Relaxed crystal structures

CdSbO2F (P21/m), relaxed in r2SCAN+rVV10:
{"group": "P2_1/m", "cell": {"a": 5.237, "b": 3.95, "c": 7.411, "beta": 95.93}, "sites": [["Cd", "2e", 0.2074, 0.25, 0.4174], ["Sb", "2e", 0.1995, 0.25, 0.8878], ["O", "2e", 0.9513, 0.25, 0.088], ["O", "2e", 0.9721, 0.25, 0.6602], ["F", "2e", 0.6028, 0.25, 0.3655]]}

CdSbO2F (P21/c), relaxed in r2SCAN+rVV10:
{"group": "P2_1/c", "cell": {"a": 9.17, "b": 6.858, "c": 5.668, "beta": 100.09}, "sites": [["Cd", "4e", 0.0256, 0.1232, 0.259], ["Sb", "4e", 0.3458, 0.0742, 0.7282], ["O", "4e", 0.1302, 0.1084, 0.6479], ["O", "4e", 0.3762, 0.3189, 0.9172], ["F", "4e", 0.1244, 0.64, 0.6051]]}

CdSbO2F (P21/c), relaxed in HSEsol:
{"group": "P2_1/c", "cell": {"a": 9.375, "b": 6.875, "c": 5.7, "beta": 100.09}, "sites": [["Cd", "4e", 0.0228, 0.1247, 0.2608], ["Sb", "4e", 0.336, 0.0777, 0.7201], ["O", "4e", 0.1266, 0.11, 0.6438], ["O", "4e", 0.367, 0.3111, 0.9186], ["F", "4e", 0.1158, 0.6362, 0.6037]]}
